Relaxed point defects in Y4Al2O9 (P21/c)

Each is one defect in a periodic cell, named by the atoms that it adds and removes. Nearby atoms may have rearranged, and its site needn't be the most stable one. Unless it was free, the lattice is the bulk crystal's, which may come from another functional.

One O vacancy (Al16O71Y32, charge +2), loosely relaxed in r2SCAN:
119
Lattice="-3.8337 0 -10.5588 7.373 -10.4701 0.0005 -7.373 -10.4701 -0.0005" pbc="T T T"
O -4.346 -13.198 -10.476
O -4.447 -2.776 -10.364
O -8.654 -13.295 -10.103
O -1.313 -13.3 -10.143
Y 0.831 -11.808 -9.92
Y -6.582 -11.723 -9.872
Y -2.942 -1.271 -9.653
Y -2.906 -11.685 -9.644
O -8.394 -10.527 -9.437
O -0.979 -10.541 -9.438
O -4.78 -10.39 -9.446
O 2.589 -10.41 -9.399
Al -6.786 -7.104 -9.351
O -8.432 -7.717 -9.332
O -1.037 -7.728 -9.307
Al 0.613 -7.132 -9.301
Al -2.707 -17.619 -9.169
Al -2.68 -7.125 -9.203
Y -4.701 -14.631 -8.893
O -2.813 -5.422 -8.931
O -2.921 -15.947 -8.75
O -6.638 -5.446 -8.821
O -6.544 -15.979 -8.648
Y -4.689 -4.226 -8.52
Y -1.089 -14.587 -8.297
Y -1.099 -4.098 -8.251
O -6.32 -13.257 -8.148
O 1.006 -13.212 -8.127
O -3.3 -13.329 -7.87
O 1.093 -8.084 -7.913
O -6.278 -8.025 -7.948
O -3.144 -2.787 -7.886
O -3.056 -18.526 -7.702
O -3.081 -7.995 -7.722
Y -8.325 -9.364 -7.562
Y -0.997 -9.378 -7.558
Y -4.748 -9.481 -7.326
Y 2.631 -9.535 -7.29
O -2.821 -10.745 -7.08
O -6.603 -10.71 -6.959
O 4.608 -10.7 -6.999
O 0.732 -10.67 -6.858
O -1.069 -13.002 -6.562
Al -6.698 -12.412 -6.633
Al 0.582 -12.378 -6.638
Al -2.724 -12.394 -6.499
O -0.975 -2.542 -6.49
Al -2.616 -1.888 -6.48
O -1.037 -15.811 -6.426
O -1.1 -5.35 -6.395
O -4.665 -5.165 -6.406
Y 0.716 -6.624 -6.17
Y -6.481 -6.489 -6.204
Y -2.668 -17.233 -5.902
Y -2.944 -6.563 -5.936
O -0.788 -18.523 -5.664
O -0.762 -8.108 -5.669
O -4.989 -7.995 -5.493
O 2.478 -7.836 -5.509
O -6.147 -12.963 -5.072
O 1.096 -12.963 -5.083
O -3.086 -12.907 -4.861
O -3.055 -2.427 -4.879
Y -0.96 -14.367 -4.671
Y -0.966 -3.919 -4.602
Y 2.653 -14.418 -4.377
O -2.864 -15.682 -4.258
O 0.919 -5.311 -4.277
O 0.799 -15.767 -4.153
Y -4.703 -14.359 -4.104
Al -1.204 -8.604 -4.052
O -2.797 -5.159 -4.141
Al -1.147 -19.112 -4.043
O -2.785 -18.497 -4.015
Al 2.913 -8.539 -3.954
O -2.825 -7.954 -4.049
Al -4.464 -8.566 -3.935
O 2.744 -10.251 -3.755
O -4.591 -10.271 -3.682
O -8.402 -10.307 -3.614
O -1.052 -10.253 -3.533
Y 0.904 -11.455 -3.256
Y -6.475 -11.428 -3.234
Y -2.851 -11.561 -3.012
Y 4.5 -11.599 -3.034
O -0.799 -12.948 -2.911
O -0.742 -2.48 -2.853
O -0.653 -18.188 -2.651
O -0.64 -7.681 -2.687
O 2.417 -12.914 -2.615
O -4.945 -12.855 -2.52
O 2.547 -7.696 -2.451
O -4.866 -7.712 -2.449
Y -2.745 -16.875 -2.281
Y -2.765 -6.36 -2.26
Y 0.854 -16.695 -2.058
Y 0.859 -6.243 -2.044
O 2.818 -4.946 -1.815
O 2.79 -15.488 -1.702
O -0.992 -5.023 -1.709
O -1.051 -15.498 -1.595
Al -1.152 -13.776 -1.428
Al -1.148 -3.329 -1.368
Al 2.939 -13.819 -1.205
O -2.772 -13.173 -1.182
O 4.582 -13.192 -1.237
O 4.546 -10.363 -1.16
Al -4.407 -13.799 -1.145
O -6.441 -10.504 -1.123
O 0.968 -10.513 -1.126
O -2.844 -10.363 -1.129
Y -0.889 -9.189 -0.901
Y -0.898 -19.655 -0.847
Y -4.671 -9.109 -0.669
Y 2.728 -9.118 -0.659
O -2.528 -7.634 -0.401
O 4.839 -7.601 -0.378
O 0.588 -18.118 -0.181
O 0.64 -7.674 -0.219

One O vacancy (Al16O71Y32, charge +1, atomic moments summing to 0.4 μB), loosely relaxed in r2SCAN:
119
Lattice="-3.8337 0 -10.5588 7.373 -10.4701 0.0005 -7.373 -10.4701 -0.0005" pbc="T T T"
O -4.398 -13.238 -10.403
O -4.454 -2.775 -10.357
O -1.292 -13.286 -10.153
O -8.674 -13.298 -10.136
Y -6.569 -11.757 -9.884
Y 0.819 -11.814 -9.913
Y -2.942 -1.272 -9.658
Y -2.92 -11.716 -9.649
O -8.386 -10.54 -9.43
O -0.991 -10.545 -9.421
O -4.781 -10.402 -9.439
O 2.586 -10.41 -9.416
Al -6.784 -7.102 -9.353
O -8.423 -7.734 -9.339
O -1.048 -7.741 -9.323
Al 0.591 -7.117 -9.337
Al -2.69 -17.602 -9.201
Al -2.686 -7.126 -9.206
O -2.845 -15.901 -8.913
O -2.817 -5.423 -8.931
O -6.619 -15.931 -8.794
O -6.64 -5.442 -8.829
Y -4.697 -14.67 -8.71
Y -4.69 -4.229 -8.515
Y -1.09 -14.569 -8.297
Y -1.092 -4.09 -8.274
O -6.346 -13.228 -8.136
O 1.017 -13.206 -8.118
O -3.226 -13.272 -7.891
O -6.276 -8.014 -7.944
O 1.099 -8.032 -7.933
O -3.154 -2.776 -7.888
O -3.067 -18.47 -7.715
O -3.083 -7.986 -7.719
Y -8.338 -9.343 -7.559
Y -0.986 -9.347 -7.545
Y -4.748 -9.481 -7.322
Y 2.628 -9.495 -7.312
O -2.806 -10.706 -7.024
O 4.593 -10.682 -6.996
O -6.615 -10.686 -6.931
O 0.746 -10.656 -6.866
Al -6.722 -12.39 -6.624
Al 0.603 -12.365 -6.629
O -1.041 -12.988 -6.534
Al -2.688 -12.368 -6.488
O -0.994 -2.526 -6.488
Al -2.632 -1.874 -6.48
O -1.057 -15.802 -6.426
O -1.076 -5.335 -6.409
O -4.659 -5.169 -6.407
Y 0.809 -6.552 -6.178
Y -6.491 -6.488 -6.193
Y -2.768 -17.15 -5.899
Y -2.914 -6.559 -5.94
O -0.808 -18.506 -5.675
O -0.745 -8.067 -5.673
O -5 -8.003 -5.489
O 2.432 -7.935 -5.49
O 1.12 -12.953 -5.074
O -6.178 -12.942 -5.062
O -3.07 -12.905 -4.864
O -3.065 -2.424 -4.88
Y -0.959 -14.369 -4.648
Y -0.954 -3.919 -4.609
Y 2.658 -14.432 -4.379
O 0.806 -15.771 -4.153
O -2.808 -15.665 -4.191
Y -4.703 -14.408 -4.217
O 0.864 -5.315 -4.204
Al -1.165 -19.101 -4.059
Al -1.191 -8.601 -4.068
O -2.821 -7.96 -4.063
O -2.783 -5.158 -4.143
O -2.803 -18.477 -4.023
Al -4.458 -8.573 -3.936
Al 2.912 -8.569 -3.933
O -4.589 -10.276 -3.668
O 2.763 -10.276 -3.701
O -8.407 -10.298 -3.61
O -1.047 -10.257 -3.551
Y 0.905 -11.464 -3.244
Y -6.469 -11.447 -3.24
Y -2.851 -11.588 -3.012
Y 4.508 -11.612 -3.027
O -0.777 -12.959 -2.867
O -0.743 -2.49 -2.844
O -0.65 -18.19 -2.663
O -0.654 -7.693 -2.677
O -4.935 -12.892 -2.572
O 2.42 -12.931 -2.614
O -4.853 -7.718 -2.448
O 2.53 -7.716 -2.441
Y -2.748 -16.868 -2.273
Y -2.755 -6.373 -2.266
Y 0.855 -16.7 -2.049
Y 0.854 -6.241 -2.043
O 2.81 -4.977 -1.802
O 2.8 -15.498 -1.71
O -1.003 -5.038 -1.666
O -1.039 -15.515 -1.612
Al -1.153 -13.802 -1.382
Al -1.147 -3.34 -1.358
Al -4.415 -13.816 -1.177
Al 2.946 -13.832 -1.207
O -2.779 -13.186 -1.197
O 4.586 -13.2 -1.24
O -6.437 -10.521 -1.125
O 0.956 -10.526 -1.123
O -2.839 -10.377 -1.135
O 4.542 -10.386 -1.15
Y -0.902 -19.667 -0.866
Y -0.897 -9.194 -0.899
Y -4.666 -9.127 -0.667
Y 2.723 -9.135 -0.657
O -2.526 -7.638 -0.401
O 4.833 -7.634 -0.395
O 0.604 -18.153 -0.199
O 0.624 -7.687 -0.211

One Y vacancy (Al16O72Y31, charge -3), loosely relaxed in r2SCAN:
119
Lattice="-3.8337 0 -10.5588 7.373 -10.4701 0.0005 -7.373 -10.4701 -0.0005" pbc="T T T"
O -4.493 -13.315 -10.352
O -4.378 -2.837 -10.385
O -1.381 -13.397 -10.225
O -8.632 -13.274 -10.134
Y 0.788 -11.724 -9.953
Y -6.525 -11.793 -9.922
Y -2.906 -11.731 -9.825
Y -2.928 -1.267 -9.687
O -8.363 -10.542 -9.414
O -4.775 -10.416 -9.386
O 2.631 -10.418 -9.352
Al -6.767 -7.082 -9.354
Al 0.583 -7.09 -9.321
Al -2.655 -17.561 -9.185
O -1.001 -10.804 -9.191
O -8.397 -7.723 -9.247
O -1.048 -7.641 -9.241
Al -2.681 -7.097 -9.201
O -2.815 -15.863 -8.918
O -6.638 -5.413 -8.851
O -2.802 -5.401 -8.773
O -6.622 -15.909 -8.691
Y -4.674 -14.674 -8.483
Y -4.686 -4.206 -8.503
Y -1.094 -14.498 -8.288
Y -1.063 -4.081 -8.258
O -6.348 -13.173 -8.104
O 1.012 -13.181 -8.133
O -6.215 -7.983 -7.963
O -3.181 -13.154 -7.897
O 1.14 -8.035 -7.944
O -3.184 -2.708 -7.88
O -3.096 -18.438 -7.726
O -3.102 -7.992 -7.726
Y -0.982 -9.319 -7.614
Y -8.345 -9.323 -7.527
Y -4.724 -9.483 -7.301
Y 2.628 -9.484 -7.248
O -6.625 -10.635 -6.877
O 4.616 -10.642 -6.921
O -2.812 -10.591 -6.775
O 0.779 -10.633 -6.781
Al -6.753 -12.337 -6.607
Al 0.611 -12.345 -6.628
O -1.025 -12.966 -6.496
Al -2.648 -12.291 -6.465
O -1.008 -2.502 -6.495
Al -2.636 -1.848 -6.455
O -1.085 -15.77 -6.433
O -4.629 -15.619 -6.384
O -1.049 -5.278 -6.385
O -4.668 -5.159 -6.414
Y -6.511 -6.486 -6.206
Y 0.883 -6.488 -6.214
Y -2.864 -6.543 -5.997
Y -2.891 -17.068 -5.898
O -0.791 -18.478 -5.699
O -0.758 -8.008 -5.714
O -5.038 -8.007 -5.483
O 2.433 -7.966 -5.494
O 1.149 -12.992 -5.102
O -6.199 -12.92 -5.069
O -3.067 -12.928 -4.877
O -3.061 -2.457 -4.877
Y -0.977 -14.402 -4.614
Y -0.959 -3.918 -4.578
Y -4.715 -14.454 -4.37
Y 2.659 -14.453 -4.376
O 0.804 -15.805 -4.186
O 0.808 -5.284 -4.16
O -2.785 -5.183 -4.178
Al -1.165 -19.146 -4.115
O -2.795 -15.673 -4.108
Al -1.192 -8.636 -4.141
O -2.823 -7.977 -4.116
O -2.792 -18.508 -4.025
Al -4.454 -8.598 -3.962
O -8.398 -10.39 -3.885
Al 2.906 -8.581 -3.913
O -1.087 -10.334 -3.785
O 2.761 -10.3 -3.781
O -4.591 -10.3 -3.693
Y 0.884 -11.449 -3.267
Y -6.48 -11.453 -3.229
Y -2.834 -11.602 -3.041
Y 4.509 -11.566 -3.026
O -0.778 -12.977 -2.876
O -0.755 -2.477 -2.828
O -0.574 -18.343 -2.679
O -0.671 -7.793 -2.688
O -4.973 -12.952 -2.596
O 2.43 -12.929 -2.636
O 2.494 -7.568 -2.581
O -4.828 -7.75 -2.47
Y -2.752 -6.422 -2.322
Y -2.869 -16.947 -2.213
Y 0.826 -16.748 -2.097
Y 0.857 -6.298 -2.017
O 2.79 -15.518 -1.832
O -1.013 -15.52 -1.741
O -1.061 -5.044 -1.745
O 2.79 -5.033 -1.619
Al -1.157 -13.834 -1.381
Al -1.162 -3.358 -1.365
Al 2.941 -13.874 -1.257
O -2.789 -13.189 -1.251
Al -4.424 -13.829 -1.19
O 4.572 -13.252 -1.209
O 0.592 -10.768 -1.217
O 4.882 -10.512 -1.194
O -2.808 -10.366 -1.154
O -6.415 -10.505 -1.117
Y -0.842 -9.167 -0.819
Y -0.9 -19.601 -0.747
Y -4.632 -9.095 -0.635
O -2.637 -7.641 -0.424
O -2.254 -17.884 -0.302
O 0.755 -18.128 -0.217
O 0.316 -7.432 -0.106

One Y vacancy (Al16O72Y31, charge -2, atomic moments summing to 0.8 μB), loosely relaxed in r2SCAN:
119
Lattice="-3.8337 0 -10.5588 7.373 -10.4701 0.0005 -7.373 -10.4701 -0.0005" pbc="T T T"
O -4.492 -13.311 -10.352
O -4.391 -2.826 -10.381
O -1.365 -13.367 -10.212
O -8.634 -13.275 -10.135
Y 0.836 -11.754 -9.954
Y -6.537 -11.8 -9.919
Y -2.937 -11.754 -9.796
Y -2.921 -1.268 -9.686
O -8.363 -10.54 -9.417
O -4.778 -10.415 -9.39
O 2.633 -10.417 -9.365
Al -6.768 -7.081 -9.35
O -8.399 -7.724 -9.254
O -1.049 -7.657 -9.258
Al 0.586 -7.091 -9.32
Al -2.657 -17.562 -9.189
O -0.99 -10.747 -9.247
Al -2.685 -7.098 -9.196
O -2.815 -15.863 -8.923
O -6.638 -5.413 -8.849
O -2.8 -5.406 -8.782
O -6.629 -15.914 -8.707
Y -4.681 -14.683 -8.483
Y -4.682 -4.211 -8.499
Y -1.091 -14.519 -8.296
Y -1.065 -4.075 -8.255
O -6.352 -13.18 -8.104
O 1.015 -13.185 -8.136
O -6.212 -7.982 -7.962
O -3.186 -13.163 -7.899
O 1.123 -8.033 -7.938
O -3.179 -2.714 -7.883
O -3.099 -18.436 -7.729
O -3.085 -7.993 -7.72
Y -0.981 -9.289 -7.575
Y -8.346 -9.324 -7.528
Y -4.726 -9.48 -7.299
Y 2.632 -9.481 -7.266
O -6.621 -10.637 -6.883
O 4.609 -10.642 -6.926
O -2.788 -10.607 -6.825
O 0.762 -10.642 -6.821
Al 0.612 -12.354 -6.634
Al -6.752 -12.338 -6.609
O -1.022 -12.974 -6.51
Al -2.646 -12.303 -6.469
O -1.009 -2.499 -6.491
Al -2.638 -1.848 -6.459
O -1.082 -15.772 -6.433
O -4.629 -15.622 -6.386
O -1.05 -5.283 -6.386
O -4.67 -5.157 -6.409
Y -6.511 -6.492 -6.197
Y 0.886 -6.484 -6.196
Y -2.87 -6.537 -5.987
Y -2.887 -17.069 -5.899
O -0.794 -18.484 -5.701
O -0.753 -8.01 -5.699
O -5.033 -8.009 -5.483
O 2.433 -7.98 -5.499
O 1.148 -12.983 -5.1
O -6.196 -12.918 -5.07
O -3.06 -12.924 -4.878
O -3.068 -2.449 -4.878
Y -0.981 -14.402 -4.617
Y -0.957 -3.914 -4.583
Y -4.712 -14.45 -4.372
Y 2.66 -14.454 -4.369
O 0.803 -15.796 -4.182
O 0.809 -5.281 -4.157
O -2.784 -5.177 -4.172
Al -1.166 -19.141 -4.113
O -2.794 -15.669 -4.109
Al -1.193 -8.633 -4.126
O -2.822 -7.971 -4.11
O -2.794 -18.504 -4.025
Al -4.454 -8.594 -3.956
O -8.407 -10.383 -3.852
Al 2.906 -8.579 -3.916
O -1.083 -10.331 -3.764
O 2.756 -10.298 -3.756
O -4.587 -10.298 -3.688
Y 0.883 -11.463 -3.291
Y -6.477 -11.456 -3.236
Y -2.84 -11.606 -3.036
Y 4.506 -11.578 -3.034
O -0.768 -12.984 -2.865
O -0.761 -2.474 -2.83
O -0.571 -18.333 -2.683
O -0.676 -7.785 -2.677
O -4.972 -12.952 -2.598
O 2.433 -12.921 -2.634
O 2.49 -7.564 -2.588
O -4.826 -7.742 -2.465
Y -2.757 -6.413 -2.314
Y -2.873 -16.939 -2.227
Y 0.827 -16.74 -2.094
Y 0.86 -6.287 -2.029
O 2.788 -15.507 -1.82
O -1.026 -15.534 -1.713
O -1.055 -5.045 -1.733
O 2.79 -5.034 -1.621
Al -1.163 -13.842 -1.376
Al -1.159 -3.358 -1.365
Al 2.941 -13.862 -1.25
Al -4.425 -13.83 -1.191
O -2.79 -13.189 -1.25
O 4.576 -13.241 -1.212
O 0.611 -10.773 -1.203
O 4.846 -10.498 -1.178
O -2.806 -10.367 -1.151
O -6.413 -10.507 -1.121
Y -0.876 -19.608 -0.775
Y -0.864 -9.16 -0.82
Y -4.63 -9.096 -0.638
O -2.623 -7.64 -0.418
O 5.094 -7.448 -0.308
O 0.74 -18.128 -0.216
O 0.341 -7.455 -0.112

One Al vacancy (Al15O72Y32, charge -3), loosely relaxed in r2SCAN:
119
Lattice="-3.8337 0 -10.5588 7.373 -10.4701 0.0005 -7.373 -10.4701 -0.0005" pbc="T T T"
O -4.438 -13.278 -10.369
O -4.513 -2.75 -10.355
O -8.702 -13.28 -10.157
O -1.273 -13.305 -10.12
Y -6.549 -11.813 -9.912
Y 0.849 -11.779 -9.89
Y -2.926 -11.744 -9.658
Y -2.938 -1.243 -9.651
O -0.989 -10.553 -9.542
O -1.079 -7.722 -9.494
O -8.361 -10.548 -9.405
O -4.813 -10.432 -9.398
O 2.643 -10.399 -9.39
Al -6.748 -7.092 -9.357
Al 0.551 -7.084 -9.417
Al -2.626 -17.561 -9.171
O -8.372 -7.731 -9.243
Al -2.691 -7.11 -9.238
O -2.823 -15.863 -8.964
O -6.676 -15.882 -8.887
O -2.792 -5.408 -8.871
O -6.633 -5.429 -8.85
Y -4.692 -14.723 -8.474
Y -4.693 -4.238 -8.523
Y -1.097 -14.568 -8.252
Y -1.076 -4.084 -8.279
O -6.348 -13.19 -8.104
O 1.005 -13.226 -8.106
O -6.171 -7.977 -7.968
O 1.036 -8.007 -8.009
O -3.146 -13.255 -7.889
O -3.202 -2.745 -7.881
O -3.051 -18.46 -7.737
Y -0.963 -9.279 -7.68
O -3.025 -7.983 -7.731
Y -8.371 -9.324 -7.516
Y -4.721 -9.47 -7.317
Y 2.616 -9.396 -7.243
O -2.769 -10.694 -7.078
O 4.577 -10.661 -6.968
O 0.722 -10.649 -7.013
O -6.6 -10.64 -6.884
Al -6.76 -12.34 -6.614
Al 0.614 -12.331 -6.639
Al -2.637 -12.336 -6.489
O -1.025 -2.489 -6.52
Al -2.66 -1.853 -6.474
O -1.075 -15.796 -6.397
O -4.714 -15.564 -6.389
O -1.003 -12.983 -6.442
O -1.079 -5.285 -6.408
O -4.666 -5.166 -6.435
Y -6.53 -6.505 -6.188
Y 0.914 -6.541 -6.142
Y -2.873 -6.549 -5.964
Y -3.004 -17.206 -5.751
O -0.765 -18.534 -5.703
O -0.749 -8.079 -5.727
O 2.491 -7.898 -5.676
O -4.976 -7.978 -5.505
O -6.259 -12.914 -5.054
O 1.279 -12.808 -5.118
O -3.129 -12.867 -4.908
O -3.063 -2.408 -4.865
Y -1.031 -14.463 -4.578
Y -0.959 -3.902 -4.607
Y 2.641 -14.407 -4.43
Y -4.757 -14.43 -4.337
O 0.832 -15.784 -4.183
Al -1.14 -19.089 -4.068
O -2.852 -15.575 -4.119
Al -1.161 -8.64 -4.123
O -2.789 -7.967 -4.12
O 0.757 -5.292 -4.148
O -2.813 -5.147 -4.139
Al -4.432 -8.565 -3.961
O -2.66 -18.298 -3.862
O -8.418 -10.363 -3.852
O -4.575 -10.27 -3.752
O -1.054 -10.321 -3.684
Y -6.462 -11.395 -3.255
Y 0.914 -11.514 -3.2
Y 4.61 -11.528 -3.055
O 2.78 -10.471 -3.052
Y -2.85 -11.62 -3.042
O -0.853 -12.961 -2.874
O -0.699 -2.49 -2.808
O -0.236 -18.482 -2.707
O -0.666 -7.771 -2.679
O -4.904 -12.802 -2.619
O 2.089 -13.288 -2.54
O -4.751 -7.732 -2.454
Y -2.96 -16.876 -2.251
Y -2.75 -6.408 -2.273
Y 0.89 -16.733 -2.063
O 2.546 -7.524 -2.019
Y 0.833 -6.27 -2.022
O -0.989 -15.53 -1.756
O 2.673 -4.878 -1.849
O -1.08 -5.035 -1.611
O 2.879 -15.656 -1.48
Al -1.15 -13.848 -1.374
Al -1.209 -3.333 -1.357
O 4.511 -13.187 -1.318
Al 2.914 -13.936 -1.158
Al -4.461 -13.756 -1.228
O -2.79 -13.234 -1.189
O 0.8 -10.589 -1.08
O -6.389 -10.533 -1.11
O -2.837 -10.404 -1.148
O 4.793 -10.423 -1.119
Y 2.77 -9.396 -1.093
Y -0.813 -19.599 -0.793
Y -0.924 -9.185 -0.85
Y -4.627 -9.091 -0.63
O -2.622 -7.69 -0.413
O 5.065 -7.526 -0.389
O 0.761 -18.139 -0.19
O 0.272 -7.526 -0.096

One Al vacancy (Al15O72Y32, charge -2, atomic moments summing to 0.9 μB), loosely relaxed in r2SCAN:
119
Lattice="-3.8337 0 -10.5588 7.373 -10.4701 0.0005 -7.373 -10.4701 -0.0005" pbc="T T T"
O -4.436 -13.272 -10.353
O -4.504 -2.763 -10.36
O -8.7 -13.3 -10.165
O -1.268 -13.303 -10.129
Y -6.547 -11.796 -9.907
Y 0.834 -11.805 -9.902
Y -2.928 -11.736 -9.652
Y -2.935 -1.263 -9.695
O -0.983 -10.569 -9.498
O -8.379 -10.55 -9.42
O -4.815 -10.427 -9.394
O 2.647 -10.404 -9.391
O -1.041 -7.737 -9.398
Al -6.764 -7.097 -9.363
Al 0.586 -7.096 -9.356
O -8.393 -7.73 -9.281
Al -2.65 -17.571 -9.214
Al -2.667 -7.129 -9.216
O -2.823 -15.88 -8.917
O -2.784 -5.421 -8.869
O -6.664 -15.89 -8.836
O -6.623 -5.44 -8.84
Y -4.696 -14.712 -8.489
Y -4.684 -4.241 -8.524
Y -1.082 -14.556 -8.266
Y -1.068 -4.087 -8.281
O -6.353 -13.192 -8.11
O 1.014 -13.229 -8.108
O -6.218 -8.001 -7.968
O -3.149 -13.257 -7.883
O 1.11 -7.981 -7.914
O -3.19 -2.735 -7.893
O -3.076 -18.463 -7.769
O -3.034 -7.988 -7.711
Y -0.959 -9.3 -7.64
Y -8.351 -9.319 -7.54
Y -4.726 -9.474 -7.319
Y 2.666 -9.474 -7.309
O -2.774 -10.691 -7.053
O 0.759 -10.651 -6.991
O 4.6 -10.659 -6.944
O -6.61 -10.649 -6.875
Al -6.754 -12.354 -6.612
Al 0.624 -12.339 -6.639
O -1 -12.968 -6.46
Al -2.641 -12.34 -6.481
O -1.018 -2.508 -6.507
Al -2.647 -1.86 -6.475
O -1.05 -15.774 -6.41
O -4.694 -15.601 -6.386
O -1.053 -5.301 -6.394
O -4.648 -5.166 -6.437
Y -6.51 -6.493 -6.202
Y 0.868 -6.483 -6.117
Y -2.882 -6.556 -5.956
Y -2.929 -17.069 -5.899
O -0.78 -18.509 -5.712
O -0.73 -8.068 -5.699
O 2.556 -7.934 -5.59
O -4.971 -7.978 -5.517
O -6.239 -12.939 -5.057
O 1.252 -12.836 -5.107
O -3.104 -12.882 -4.892
O -3.063 -2.405 -4.866
Y -0.987 -14.418 -4.582
Y -0.948 -3.897 -4.592
Y 2.649 -14.414 -4.429
Y -4.721 -14.443 -4.308
O 0.836 -15.784 -4.188
O -2.788 -15.596 -4.152
Al -1.286 -19.082 -4.128
O -2.897 -18.36 -4.097
Al -1.158 -8.623 -4.097
O -2.795 -7.964 -4.091
O 0.78 -5.304 -4.143
O -2.799 -5.146 -4.14
Al -4.435 -8.578 -3.977
O -8.427 -10.307 -3.772
O -4.575 -10.284 -3.772
O -1.047 -10.298 -3.643
Y -6.462 -11.414 -3.271
Y 0.916 -11.505 -3.193
Y -2.844 -11.609 -3.035
Y 4.583 -11.55 -3.031
O 2.777 -10.441 -3.039
O -0.839 -12.952 -2.862
O -0.697 -2.493 -2.813
O -0.669 -18.254 -2.705
O -0.653 -7.744 -2.667
O 2.147 -13.246 -2.559
O -4.907 -12.81 -2.612
O -4.852 -7.758 -2.49
Y -2.881 -16.94 -2.3
Y -2.749 -6.391 -2.269
Y 0.84 -16.718 -2.088
O 2.601 -7.534 -2.019
Y 0.885 -6.278 -2.002
O 2.749 -4.889 -1.883
O -0.998 -15.51 -1.718
O -1.056 -5.048 -1.616
O 2.847 -15.656 -1.505
Al -1.149 -13.826 -1.36
Al -1.195 -3.346 -1.361
O 4.524 -13.212 -1.312
Al 2.916 -13.94 -1.168
Al -4.434 -13.77 -1.232
O -2.782 -13.197 -1.186
O 0.8 -10.598 -1.075
O -6.404 -10.51 -1.148
O -2.847 -10.388 -1.149
O 4.761 -10.435 -1.103
Y 2.75 -9.388 -1.039
Y -0.92 -9.188 -0.854
Y -0.851 -19.61 -0.82
Y -4.641 -9.095 -0.65
O -2.612 -7.675 -0.422
O 5.048 -7.548 -0.342
O 0.73 -18.136 -0.237
O 0.36 -7.581 -0.106

One interstitial O atom (Al16O73Y32, charge -2), loosely relaxed in r2SCAN:
121
Lattice="-3.8337 0 -10.5588 7.373 -10.4701 0.0005 -7.373 -10.4701 -0.0005" pbc="T T T"
O -4.411 -13.284 -10.356
O -4.443 -2.805 -10.358
O -8.693 -13.313 -10.176
O -1.274 -13.29 -10.154
Y -6.556 -11.799 -9.898
Y 0.809 -11.806 -9.9
Y -2.941 -1.283 -9.677
Y -2.932 -11.742 -9.63
O -8.39 -10.566 -9.432
O -0.983 -10.554 -9.424
O -4.799 -10.505 -9.418
O 2.593 -10.417 -9.435
O -8.348 -7.753 -9.36
O -1.128 -7.759 -9.261
O -4.728 -7.663 -9.277
Al -6.545 -7.198 -9.307
Al 0.495 -7.112 -9.343
Al -2.598 -17.601 -9.221
Al -2.921 -7.212 -9.199
O -2.789 -15.898 -8.973
O -6.667 -15.918 -8.857
O -2.821 -5.476 -8.864
O -6.637 -5.482 -8.802
Y -4.682 -14.737 -8.538
Y -4.693 -4.307 -8.521
Y -1.057 -14.593 -8.303
Y -1.112 -4.122 -8.308
O -6.354 -13.243 -8.127
O 1.031 -13.231 -8.115
O 1.112 -7.994 -7.963
O -3.173 -13.287 -7.886
O -3.173 -2.794 -7.898
O -3.051 -18.443 -7.737
O -6.57 -8.036 -7.711
Y -8.361 -9.312 -7.534
Y -4.77 -9.29 -7.486
Y -0.99 -9.307 -7.522
O -2.897 -8.021 -7.54
Y 2.626 -9.466 -7.344
O -2.827 -10.705 -7.101
O -6.596 -10.661 -6.958
O 4.531 -10.691 -6.985
O 0.793 -10.668 -6.915
Al -6.737 -12.351 -6.654
Al 0.633 -12.363 -6.629
O -1.013 -12.958 -6.528
Al -2.66 -12.333 -6.51
O -1.013 -2.485 -6.516
Al -2.663 -1.88 -6.495
O -1.089 -15.756 -6.403
O -4.637 -15.648 -6.42
O -1.042 -5.291 -6.407
O -4.674 -5.153 -6.374
Y 0.876 -6.502 -6.195
Y -6.552 -6.495 -6.144
Y -2.872 -17.061 -5.925
Y -2.879 -6.534 -5.941
O -0.828 -18.492 -5.625
O -0.673 -8.047 -5.623
O -4.983 -7.966 -5.498
O 2.428 -8.001 -5.523
O -6.21 -12.924 -5.091
O 1.139 -12.937 -5.063
O -3.048 -12.882 -4.888
O -3.067 -2.424 -4.883
Y -0.966 -14.338 -4.634
Y -0.941 -3.886 -4.64
Y -4.693 -14.431 -4.407
Y 2.65 -14.434 -4.362
O 0.832 -5.283 -4.185
O 0.783 -15.745 -4.116
O -2.772 -15.63 -4.136
Al -1.176 -8.627 -4.058
O -2.81 -7.964 -4.066
O -2.764 -5.125 -4.134
Al -1.194 -19.091 -4.045
O -2.819 -18.456 -4.036
Al -4.452 -8.579 -3.967
Al 2.924 -8.602 -3.969
O -4.577 -10.279 -3.655
O -1.059 -10.338 -3.75
O 2.774 -10.3 -3.687
O -8.411 -10.297 -3.605
Y -6.451 -11.462 -3.234
Y 0.885 -11.434 -3.188
Y -2.829 -11.584 -3.005
Y 4.51 -11.622 -3.012
O -0.752 -12.97 -2.818
O -0.737 -2.508 -2.834
O -0.681 -18.197 -2.632
O -4.935 -12.941 -2.624
O 2.427 -12.912 -2.598
O -0.677 -7.753 -2.626
O -4.901 -7.724 -2.498
O 2.547 -7.715 -2.518
Y -2.767 -16.873 -2.271
Y -2.762 -6.388 -2.284
Y 0.887 -6.255 -2.09
Y 0.842 -16.707 -2.032
O 2.781 -15.486 -1.75
O 2.819 -5.029 -1.738
O -1.041 -15.539 -1.595
O -1.008 -5.077 -1.62
Al -1.143 -3.371 -1.352
Al -1.151 -13.832 -1.338
Al -4.416 -13.842 -1.219
Al 2.947 -13.836 -1.208
O -2.782 -13.202 -1.215
O 4.592 -13.225 -1.239
O 4.572 -10.414 -1.151
O -6.447 -10.547 -1.139
O 0.917 -10.505 -1.1
O -2.782 -10.381 -1.132
Y -0.898 -19.679 -0.856
Y -4.608 -9.095 -0.658
Y 2.708 -9.086 -0.643
Y -0.886 -9.003 -0.627
O -2.735 -7.663 -0.517
O 0.933 -7.675 -0.394
O 4.773 -7.664 -0.389
O 0.629 -18.171 -0.196
